Relaxed structures from a DFT study of CH3C(CH)N adsorbed on Ni(111)

They can include metastable forms and reference structures, such as a clean host or a free molecule. Learned potentials proposed many of the starting structures, and made any amorphous part.

A slab (C3H4NNi64, net moment 37.9 μB), relaxed in rev-vdW-DF2 with the first 32 atoms held:
72
Lattice="9.8909 0 0 -4.9455 8.5658 0 0 0 22.5" pbc="T T F"
Ni 0 0 6
Ni 2.473 0 6
Ni 4.946 0 6
Ni 7.418 0 6
Ni -1.236 2.141 6
Ni 1.236 2.141 6
Ni 3.709 2.141 6
Ni 6.182 2.141 6
Ni -2.473 4.283 6
Ni 0 4.283 6
Ni 2.473 4.283 6
Ni 4.946 4.283 6
Ni -3.709 6.424 6
Ni -1.236 6.424 6
Ni 1.236 6.424 6
Ni 3.709 6.424 6
Ni 0 1.428 8.019
Ni 2.473 1.428 8.019
Ni 4.946 1.428 8.019
Ni 7.418 1.428 8.019
Ni -1.236 3.569 8.019
Ni 1.236 3.569 8.019
Ni 3.709 3.569 8.019
Ni 6.182 3.569 8.019
Ni -2.473 5.71 8.019
Ni 0 5.71 8.019
Ni 2.473 5.71 8.019
Ni 4.946 5.71 8.019
Ni -3.709 7.852 8.019
Ni -1.236 7.852 8.019
Ni 1.236 7.852 8.019
Ni 3.709 7.852 8.019
Ni 3.71 0.706 10.027
Ni 6.188 0.705 10.027
Ni 8.659 0.701 10.024
Ni 2.473 2.848 10.028
Ni 0.006 2.852 10.038
Ni 4.947 2.854 10.027
Ni 7.424 2.853 10.023
Ni -1.235 4.993 10.032
Ni 1.24 4.993 10.034
Ni 3.703 4.992 10.036
Ni 6.178 5 10.018
Ni -2.46 7.134 10.043
Ni 0.002 7.127 10.037
Ni 2.467 7.123 10.044
Ni 4.95 7.139 10.026
Ni 1.241 0.733 10.067
Ni 4.958 0.016 12.02
Ni 3.759 2.111 12.017
Ni 6.188 2.131 12.028
Ni 8.615 2.088 12.006
Ni 4.957 4.281 12.02
Ni 7.361 4.27 12.007
Ni -3.704 6.422 12.027
Ni 3.729 6.43 12.022
Ni -2.459 8.549 12.029
Ni 2.48 8.551 12.032
Ni 4.951 8.553 12.035
Ni -0.115 4.249 12.052
Ni 2.538 4.29 12.06
Ni -1.233 6.423 12.093
Ni 1.248 6.452 12.114
Ni 1.254 2.094 12.165
N 1.335 3.596 13.246
C 0.209 5.698 13.513
C 0.495 4.37 14.005
H -0.408 6.308 14.202
H -0.27 2.716 15.137
C -0.104 3.796 15.254
H -1.054 4.289 15.499
H 0.593 3.945 16.095

A slab (C3H4NNi64, net moment 38.4 μB), relaxed in rev-vdW-DF2 with the first 32 atoms held:
72
Lattice="9.8909 0 0 -4.9455 8.5658 0 0 0 22.5" pbc="T T F"
Ni 0 0 6
Ni 2.473 0 6
Ni 4.946 0 6
Ni 7.418 0 6
Ni -1.236 2.141 6
Ni 1.236 2.141 6
Ni 3.709 2.141 6
Ni 6.182 2.141 6
Ni -2.473 4.283 6
Ni 0 4.283 6
Ni 2.473 4.283 6
Ni 4.946 4.283 6
Ni -3.709 6.424 6
Ni -1.236 6.424 6
Ni 1.236 6.424 6
Ni 3.709 6.424 6
Ni 0 1.428 8.019
Ni 2.473 1.428 8.019
Ni 4.946 1.428 8.019
Ni 7.418 1.428 8.019
Ni -1.236 3.569 8.019
Ni 1.236 3.569 8.019
Ni 3.709 3.569 8.019
Ni 6.182 3.569 8.019
Ni -2.473 5.71 8.019
Ni 0 5.71 8.019
Ni 2.473 5.71 8.019
Ni 4.946 5.71 8.019
Ni -3.709 7.852 8.019
Ni -1.236 7.852 8.019
Ni 1.236 7.852 8.019
Ni 3.709 7.852 8.019
Ni 1.243 0.704 10.02
Ni 3.72 0.707 10.02
Ni 6.186 0.714 10.03
Ni 8.659 0.709 10.03
Ni 2.479 2.849 10.025
Ni 0.007 2.862 10.04
Ni 7.425 2.854 10.03
Ni -1.226 4.989 10.043
Ni 1.241 4.997 10.03
Ni 3.709 4.989 10.023
Ni -2.467 7.128 10.018
Ni 0.014 7.132 10.031
Ni 2.475 7.133 10.049
Ni 4.945 7.13 10.023
Ni 4.952 2.871 10.056
Ni 6.177 4.987 10.051
Ni 0.008 0.003 12.019
Ni 7.423 0.022 12.027
Ni -1.228 2.143 12.033
Ni 1.227 2.082 12.01
Ni 3.735 2.077 12.01
Ni 6.2 2.138 12.036
Ni -2.455 4.274 12.028
Ni -3.666 6.444 12.013
Ni -1.242 6.44 12.014
Ni -2.462 8.559 12.021
Ni 0.015 8.556 12.028
Ni 2.447 4.166 12.069
Ni 0.007 4.283 12.099
Ni 1.219 6.443 12.121
Ni 3.73 6.477 12.062
Ni 4.98 4.264 12.174
N 3.735 5.102 13.267
C 1.353 5.174 13.53
C 2.645 4.765 14.027
H 0.515 4.939 14.217
H 3.699 3.282 15.164
C 2.844 3.963 15.279
H 1.944 3.384 15.523
H 3.06 4.644 16.118
